Relaxed structures: P63/mmc ZrNi3(10-10) on Fd-3m LiZn(100)

4 cells of ZrNi3(10-10) on 5 of LiZn(100), with [0001] along [011]; the film is strained by +2.3% and +0.8% in the plane and −1.2% along its normal. The learned potential PET-MAD placed the film on the substrate, for up to three pairs of terminations. DFT then relaxed up to 6 Å on each side of the interface, with the rest of the substrate held and the rest of the film rigid, and the same atoms of each slab alone.

The interface (40 Li, 72 Ni, 40 Zn and 24 Zr atoms), relaxed in r2SCAN+rVV10:
176
Lattice="4.2967 0 0 0 21.4833 0 0 0 38.4" pbc="T T F"
Li 2.146 0.003 7.077
Li 2.146 4.3 7.077
Li 2.146 8.596 7.077
Li 2.146 12.893 7.077
Li 2.146 17.19 7.077
Zn 4.291 2.149 7.517
Zn 4.291 6.446 7.517
Zn 4.291 10.742 7.517
Zn 4.291 15.039 7.517
Zn 4.291 19.336 7.517
Zn 4.295 0.001 8.817
Zn 4.295 4.298 8.817
Zn 4.295 8.595 8.817
Zn 4.295 12.891 8.817
Zn 4.295 17.188 8.817
Li 2.146 2.151 8.913
Li 2.146 6.447 8.913
Li 2.146 10.744 8.913
Li 2.146 15.041 8.913
Li 2.146 19.337 8.913
Zn 2.148 0.002 10.335
Zn 2.148 4.298 10.335
Zn 2.148 8.595 10.335
Zn 2.148 12.892 10.335
Zn 2.148 17.188 10.335
Li 0 2.149 10.418
Li 0 6.446 10.418
Li 0 10.742 10.418
Li 0 15.039 10.418
Li 0 19.336 10.418
Li 0.001 0 11.847
Li 0.001 4.297 11.847
Li 0.001 8.593 11.847
Li 0.001 12.89 11.847
Li 0.001 17.187 11.847
Zn 2.147 2.148 11.853
Zn 2.147 6.445 11.853
Zn 2.147 10.742 11.853
Zn 2.147 15.039 11.853
Zn 2.147 19.335 11.853
Li 2.221 12.89 13.314
Li 2.067 0.027 13.36
Zn 4.221 2.148 13.404
Li 2.067 4.27 13.36
Zn 4.234 6.428 13.386
Li 2.182 8.591 13.362
Zn 0.078 10.751 13.4
Zn 0.078 15.028 13.399
Li 2.182 17.189 13.362
Zn 4.235 19.352 13.385
Zn 0.059 8.618 14.838
Zn 0.06 17.16 14.837
Zn 4.149 0.034 14.896
Zn 4.15 4.262 14.896
Li 2.014 6.365 14.867
Li 2.275 10.803 14.889
Zn 0.163 12.89 14.898
Li 2.275 14.977 14.888
Li 2.015 19.415 14.867
Li 1.99 2.148 14.957
Li 4.101 6.485 16.247
Zn 2.242 8.52 16.238
Zn 2.242 17.26 16.237
Li 4.103 19.293 16.245
Li 0.195 10.75 16.336
Li 0.195 15.03 16.335
Zn 1.95 0.024 16.432
Zn 1.952 4.272 16.432
Li 4.026 2.147 16.555
Zn 2.622 12.89 16.661
Li 4.069 4.523 17.692
Zn 2.386 10.491 17.685
Zn 2.386 15.288 17.685
Li 4.068 21.254 17.692
Li 0.249 8.473 17.805
Li 0.249 17.308 17.806
Zn 1.847 6.518 17.86
Zn 1.849 19.262 17.859
Zn 1.819 2.147 18.034
Li 0.57 12.89 18.036
Ni 3 8.88 19.448
Ni 2.999 16.899 19.448
Ni 3.508 6.204 19.469
Ni 3.117 11.687 19.512
Ni 3.117 14.093 19.512
Ni 3.508 19.575 19.47
Ni 3.402 0.936 19.565
Ni 3.401 3.36 19.565
Ni 1.117 7.511 20.142
Ni 1.117 18.269 20.142
Zr 1.307 4.791 20.179
Zr 0.915 10.248 20.218
Zr 0.914 15.531 20.218
Zr 1.307 20.989 20.179
Ni 1.163 2.148 20.32
Ni 0.999 12.89 20.343
Zr 3.27 7.52 21.7
Zr 3.27 18.259 21.7
Zr 3.306 2.148 21.816
Ni 3.343 4.841 21.837
Ni 3.162 10.2 21.836
Zr 3.194 12.89 21.816
Ni 3.162 15.579 21.836
Ni 3.343 20.939 21.837
Ni 1.157 0.668 22.542
Ni 1.157 3.628 22.542
Ni 1.142 6.074 22.511
Ni 1.082 8.955 22.509
Ni 1.082 16.824 22.509
Ni 1.142 19.706 22.511
Ni 1.05 11.408 22.553
Ni 1.05 14.371 22.553
Ni 3.268 6.084 23.933
Ni 3.246 8.955 23.933
Ni 3.246 16.824 23.933
Ni 3.268 19.696 23.933
Ni 3.27 0.679 23.958
Ni 3.27 3.617 23.958
Ni 3.236 11.421 23.959
Ni 3.236 14.358 23.96
Ni 1.108 4.833 24.646
Ni 1.108 10.204 24.646
Ni 1.108 15.575 24.646
Ni 1.108 20.946 24.646
Zr 1.107 2.148 24.715
Zr 1.107 7.519 24.715
Zr 1.107 12.89 24.715
Zr 1.107 18.261 24.715
Zr 3.256 4.833 26.249
Zr 3.256 10.204 26.249
Zr 3.256 15.575 26.249
Zr 3.256 20.946 26.249
Ni 3.256 2.148 26.318
Ni 3.256 7.519 26.318
Ni 3.256 12.89 26.318
Ni 3.256 18.261 26.318
Ni 1.108 0.917 27.013
Ni 1.107 3.381 27.012
Ni 1.108 6.288 27.013
Ni 1.107 8.751 27.012
Ni 1.108 11.659 27.013
Ni 1.107 14.122 27.012
Ni 1.108 17.03 27.013
Ni 1.107 19.493 27.012
Ni 3.255 0.928 28.425
Ni 3.255 3.368 28.424
Ni 3.255 6.299 28.425
Ni 3.255 8.739 28.424
Ni 3.255 11.67 28.425
Ni 3.255 14.11 28.424
Ni 3.255 17.041 28.425
Ni 3.255 19.48 28.424
Ni 1.108 2.149 29.128
Ni 1.108 7.519 29.128
Ni 1.108 12.89 29.128
Ni 1.108 18.261 29.128
Zr 1.106 4.833 29.209
Zr 1.106 10.204 29.209
Zr 1.106 15.575 29.209
Zr 1.106 20.946 29.209
Zr 3.258 2.15 30.733
Zr 3.258 7.521 30.733
Zr 3.258 12.891 30.733
Zr 3.258 18.262 30.733
Ni 3.255 4.835 30.792
Ni 3.255 10.205 30.792
Ni 3.255 15.576 30.792
Ni 3.255 20.947 30.792
Ni 1.109 0.701 31.381
Ni 1.107 3.594 31.38
Ni 1.109 6.072 31.381
Ni 1.107 8.965 31.38
Ni 1.109 11.442 31.381
Ni 1.107 14.336 31.38
Ni 1.109 16.813 31.381
Ni 1.107 19.707 31.38

The strained slab of P63/mmc ZrNi3(10-10) alone (72 Ni and 24 Zr atoms), relaxed in r2SCAN+rVV10:
96
Lattice="4.2967 0 0 0 21.4833 0 0 0 25.6" pbc="T T F"
Ni 3.255 0.907 6.869
Ni 3.255 3.389 6.869
Ni 3.255 6.278 6.869
Ni 3.255 8.76 6.869
Ni 3.255 11.649 6.869
Ni 3.255 14.131 6.869
Ni 3.255 17.019 6.869
Ni 3.255 19.501 6.869
Ni 1.107 2.148 7.42
Ni 1.107 7.519 7.42
Ni 1.107 12.889 7.42
Ni 1.107 18.26 7.42
Zr 1.107 4.833 7.569
Zr 1.107 10.204 7.569
Zr 1.107 15.575 7.569
Zr 1.107 20.945 7.569
Zr 3.255 2.147 9.057
Ni 3.256 4.833 9.14
Zr 3.255 7.518 9.057
Ni 3.255 10.204 9.14
Zr 3.255 12.889 9.057
Ni 3.255 15.574 9.14
Zr 3.255 18.26 9.057
Ni 3.255 20.945 9.14
Ni 1.107 0.69 9.862
Ni 1.107 3.605 9.862
Ni 1.107 6.061 9.862
Ni 1.107 8.976 9.862
Ni 1.107 11.431 9.862
Ni 1.107 14.347 9.862
Ni 1.107 16.802 9.862
Ni 1.107 19.717 9.862
Ni 3.255 0.692 11.261
Ni 3.255 3.603 11.262
Ni 3.255 6.063 11.262
Ni 3.255 8.973 11.262
Ni 3.255 11.434 11.262
Ni 3.255 14.344 11.262
Ni 3.255 16.804 11.262
Ni 3.255 19.715 11.262
Zr 1.107 2.147 12.033
Ni 1.107 4.832 11.964
Zr 1.107 7.518 12.033
Ni 1.107 10.203 11.964
Zr 1.107 12.889 12.033
Ni 1.107 15.574 11.964
Zr 1.107 18.259 12.033
Ni 1.107 20.945 11.964
Ni 3.255 2.147 13.636
Zr 3.255 4.832 13.567
Ni 3.255 7.518 13.636
Zr 3.255 10.203 13.567
Ni 3.255 12.889 13.636
Zr 3.255 15.574 13.567
Ni 3.255 18.26 13.636
Zr 3.255 20.945 13.567
Ni 1.107 0.916 14.331
Ni 1.106 3.38 14.33
Ni 1.107 6.287 14.331
Ni 1.106 8.75 14.33
Ni 1.107 11.658 14.331
Ni 1.106 14.121 14.33
Ni 1.107 17.029 14.331
Ni 1.106 19.492 14.33
Ni 3.255 0.927 15.743
Ni 3.254 3.367 15.742
Ni 3.255 6.298 15.743
Ni 3.254 8.738 15.742
Ni 3.255 11.669 15.743
Ni 3.254 14.109 15.742
Ni 3.255 17.04 15.743
Ni 3.254 19.48 15.742
Ni 1.107 2.148 16.446
Ni 1.107 7.518 16.446
Ni 1.107 12.889 16.446
Ni 1.107 18.26 16.446
Zr 1.105 4.832 16.527
Zr 1.105 10.203 16.527
Zr 1.105 15.574 16.527
Zr 1.105 20.945 16.527
Zr 3.257 2.149 18.051
Ni 3.254 4.833 18.11
Zr 3.257 7.52 18.051
Ni 3.254 10.204 18.11
Zr 3.257 12.89 18.051
Ni 3.254 15.575 18.11
Zr 3.257 18.261 18.051
Ni 3.254 20.946 18.11
Ni 1.108 0.7 18.698
Ni 1.106 3.593 18.698
Ni 1.108 6.071 18.698
Ni 1.106 8.964 18.698
Ni 1.108 11.441 18.698
Ni 1.106 14.335 18.698
Ni 1.108 16.812 18.698
Ni 1.106 19.706 18.698

The interface (40 Li, 72 Ni, 40 Zn and 24 Zr atoms), relaxed in r2SCAN+rVV10:
176
Lattice="4.2967 0 0 0 21.4833 0 0 0 38.4" pbc="T T F"
Li 2.146 0.003 6.943
Li 2.146 4.3 6.943
Li 2.146 8.596 6.943
Li 2.146 12.893 6.943
Li 2.146 17.19 6.943
Zn 4.291 2.149 7.383
Zn 4.291 6.446 7.383
Zn 4.291 10.742 7.383
Zn 4.291 15.039 7.383
Zn 4.291 19.336 7.383
Zn 4.295 0.001 8.684
Zn 4.295 4.298 8.684
Zn 4.295 8.595 8.684
Zn 4.295 12.891 8.684
Zn 4.295 17.188 8.684
Li 2.146 2.151 8.78
Li 2.146 6.447 8.78
Li 2.146 10.744 8.78
Li 2.146 15.041 8.78
Li 2.146 19.337 8.78
Zn 2.148 0.002 10.201
Zn 2.148 4.298 10.201
Zn 2.148 8.595 10.201
Zn 2.148 12.892 10.201
Zn 2.148 17.188 10.201
Li 0 2.149 10.284
Li 0 6.446 10.284
Li 0 10.742 10.284
Li 0 15.039 10.284
Li 0 19.336 10.284
Li 0.001 0 11.714
Zn 2.147 2.148 11.72
Li 0.001 4.297 11.714
Zn 2.147 6.445 11.72
Li 0.001 8.593 11.714
Zn 2.147 10.742 11.72
Li 0.001 12.89 11.714
Zn 2.147 15.039 11.72
Li 0.001 17.187 11.714
Zn 2.147 19.335 11.72
Li 2.147 12.843 13.127
Li 2.197 17.165 13.075
Zn 4.293 6.432 13.23
Zn 4.293 10.758 13.227
Zn 4.286 15.002 13.231
Li 2.146 4.257 13.283
Li 2.145 8.64 13.263
Zn 4.291 19.434 13.296
Li 2.146 0.055 13.355
Zn 4.292 2.119 13.379
Zn 0.097 17.213 14.539
Li 2.13 14.776 14.614
Li 2.143 6.442 14.742
Zn 4.291 8.611 14.669
Zn 4.291 12.867 14.727
Li 2.136 19.343 14.736
Zn 4.292 4.308 14.815
Li 2.143 10.912 14.755
Li 2.142 2.158 15.004
Zn 4.289 0.162 15.19
Zn 2.263 16.986 15.572
Li 4.289 6.519 16.022
Li 4.289 10.7 16.068
Zn 2.141 8.71 16.157
Li 4.283 14.952 16.206
Li 4.27 19.226 16.37
Zn 2.137 4.391 16.543
Zn 2.129 13.048 16.556
Zn 2.124 20.877 16.83
Li 4.284 2.909 17.014
Zn 2.134 1.737 17.534
Zn 2.125 15.597 17.518
Zn 2.107 18.239 17.544
Zn 2.137 6.744 17.603
Zn 2.138 10.727 17.608
Li 4.282 8.639 17.802
Li 4.277 0.285 18.2
Li 4.279 12.307 18.192
Li 4.282 5.487 18.32
Li 4.26 16.941 18.265
Ni 2.126 0.792 19.729
Zr 2.128 3.513 19.698
Ni 2.115 16.912 19.68
Zr 2.129 8.809 19.777
Ni 2.125 11.554 19.808
Zr 2.12 14.143 19.775
Zr 2.122 19.682 19.776
Ni 2.128 6.105 19.851
Ni 4.275 2.029 20.376
Ni 4.276 7.343 20.406
Ni 4.275 10.306 20.378
Ni 4.267 15.682 20.427
Ni 4.269 18.143 20.431
Ni 4.276 4.92 20.542
Ni 4.271 12.712 20.537
Ni 4.272 21.105 20.512
Ni 2.126 2.031 21.829
Ni 2.121 15.683 21.829
Ni 2.122 18.136 21.833
Ni 2.126 4.881 21.916
Ni 2.126 7.377 21.892
Ni 2.125 10.298 21.87
Ni 2.123 12.772 21.919
Ni 2.124 21.062 21.884
Ni 4.273 0.813 22.586
Zr 4.274 3.448 22.616
Ni 4.274 6.164 22.602
Zr 4.274 8.841 22.585
Ni 4.273 11.505 22.6
Zr 4.271 14.238 22.615
Ni 4.271 16.91 22.552
Zr 4.271 19.583 22.611
Zr 2.124 0.802 24.185
Ni 2.125 3.475 24.247
Zr 2.125 6.161 24.197
Ni 2.125 8.844 24.236
Zr 2.124 11.522 24.197
Ni 2.124 14.219 24.245
Zr 2.124 16.904 24.168
Ni 2.124 19.59 24.242
Ni 4.273 2.243 24.939
Ni 4.272 4.708 24.939
Ni 4.273 7.614 24.939
Ni 4.272 10.079 24.939
Ni 4.273 12.984 24.939
Ni 4.272 15.45 24.939
Ni 4.273 18.355 24.939
Ni 4.272 20.82 24.939
Ni 2.124 2.243 26.35
Ni 2.124 4.708 26.351
Ni 2.124 7.614 26.35
Ni 2.124 10.079 26.351
Ni 2.124 12.985 26.35
Ni 2.124 15.449 26.351
Ni 2.124 18.355 26.35
Ni 2.124 20.82 26.351
Zr 4.273 0.79 27.096
Ni 4.273 3.476 27.05
Zr 4.273 6.161 27.096
Ni 4.273 8.847 27.05
Zr 4.273 11.531 27.096
Ni 4.273 14.218 27.05
Zr 4.273 16.902 27.096
Ni 4.273 19.588 27.05
Ni 2.125 0.791 28.695
Zr 2.126 3.476 28.693
Ni 2.125 6.162 28.695
Zr 2.126 8.847 28.693
Ni 2.125 11.533 28.695
Zr 2.126 14.218 28.693
Ni 2.125 16.903 28.695
Zr 2.126 19.588 28.693
Ni 4.274 2.06 29.386
Ni 4.274 4.893 29.386
Ni 4.274 7.431 29.386
Ni 4.274 10.263 29.386
Ni 4.274 12.802 29.386
Ni 4.274 15.634 29.386
Ni 4.274 18.172 29.386
Ni 4.274 21.005 29.386
Ni 2.126 2.001 30.856
Ni 2.125 4.951 30.856
Ni 2.126 7.372 30.856
Ni 2.125 10.322 30.856
Ni 2.126 12.742 30.856
Ni 2.125 15.693 30.856
Ni 2.126 18.113 30.856
Ni 2.125 21.063 30.856
Ni 4.272 0.79 31.391
Ni 4.272 6.161 31.391
Ni 4.272 11.531 31.391
Ni 4.272 16.902 31.391
Zr 4.275 3.476 31.52
Zr 4.275 8.847 31.52
Zr 4.275 14.218 31.52
Zr 4.275 19.589 31.52

The strained slab of P63/mmc ZrNi3(10-10) alone (72 Ni and 24 Zr atoms), relaxed in r2SCAN+rVV10:
96
Lattice="4.2967 0 0 0 21.4833 0 0 0 25.6" pbc="T T F"
Zr 2.124 3.482 6.909
Zr 2.124 8.853 6.909
Zr 2.124 14.224 6.909
Zr 2.124 19.595 6.909
Ni 2.124 0.797 7.075
Ni 2.124 6.168 7.075
Ni 2.124 11.539 7.075
Ni 2.124 16.909 7.075
Ni 4.273 2.011 7.588
Ni 4.273 4.954 7.588
Ni 4.273 7.382 7.588
Ni 4.273 10.325 7.588
Ni 4.273 12.752 7.588
Ni 4.273 15.695 7.588
Ni 4.273 18.123 7.588
Ni 4.273 21.066 7.588
Ni 2.125 2.069 9.059
Ni 2.125 4.895 9.059
Ni 2.125 7.44 9.059
Ni 2.125 10.266 9.059
Ni 2.125 12.811 9.059
Ni 2.125 15.637 9.059
Ni 2.125 18.182 9.059
Ni 2.125 21.008 9.059
Ni 4.273 0.797 9.739
Zr 4.273 3.482 9.748
Ni 4.273 6.168 9.739
Zr 4.273 8.853 9.748
Ni 4.273 11.539 9.739
Zr 4.273 14.224 9.748
Ni 4.273 16.909 9.739
Zr 4.273 19.595 9.748
Zr 2.124 0.796 11.343
Zr 2.124 6.167 11.343
Zr 2.124 11.538 11.343
Zr 2.124 16.909 11.343
Ni 2.124 3.482 11.4
Ni 2.124 8.853 11.4
Ni 2.124 14.223 11.4
Ni 2.124 19.594 11.4
Ni 4.273 2.249 12.095
Ni 4.272 4.714 12.095
Ni 4.273 7.62 12.095
Ni 4.272 10.085 12.095
Ni 4.273 12.991 12.095
Ni 4.272 15.456 12.095
Ni 4.273 18.362 12.095
Ni 4.272 20.827 12.095
Ni 2.124 2.249 13.507
Ni 2.124 4.714 13.508
Ni 2.124 7.62 13.507
Ni 2.124 10.085 13.508
Ni 2.124 12.991 13.507
Ni 2.124 15.456 13.508
Ni 2.124 18.362 13.507
Ni 2.124 20.826 13.508
Ni 4.273 3.482 14.207
Ni 4.273 8.853 14.207
Ni 4.273 14.224 14.207
Ni 4.273 19.595 14.207
Zr 4.274 0.796 14.253
Zr 4.274 6.167 14.253
Zr 4.274 11.538 14.253
Zr 4.274 16.909 14.253
Zr 2.126 3.482 15.85
Zr 2.126 8.853 15.85
Zr 2.126 14.224 15.85
Zr 2.126 19.595 15.85
Ni 2.125 0.797 15.851
Ni 2.125 6.168 15.851
Ni 2.125 11.539 15.851
Ni 2.125 16.91 15.851
Ni 4.274 2.066 16.542
Ni 4.274 4.899 16.543
Ni 4.274 7.437 16.542
Ni 4.274 10.27 16.543
Ni 4.274 12.808 16.542
Ni 4.274 15.641 16.543
Ni 4.274 18.179 16.542
Ni 4.274 21.011 16.543
Ni 2.126 2.007 18.013
Ni 2.125 4.957 18.012
Ni 2.126 7.378 18.013
Ni 2.125 10.328 18.012
Ni 2.126 12.749 18.013
Ni 2.125 15.699 18.012
Ni 2.126 18.119 18.013
Ni 2.125 21.07 18.012
Ni 4.272 0.796 18.547
Ni 4.272 6.167 18.547
Ni 4.272 11.538 18.547
Ni 4.272 16.909 18.547
Zr 4.275 3.482 18.676
Zr 4.275 8.853 18.676
Zr 4.275 14.224 18.676
Zr 4.275 19.595 18.676
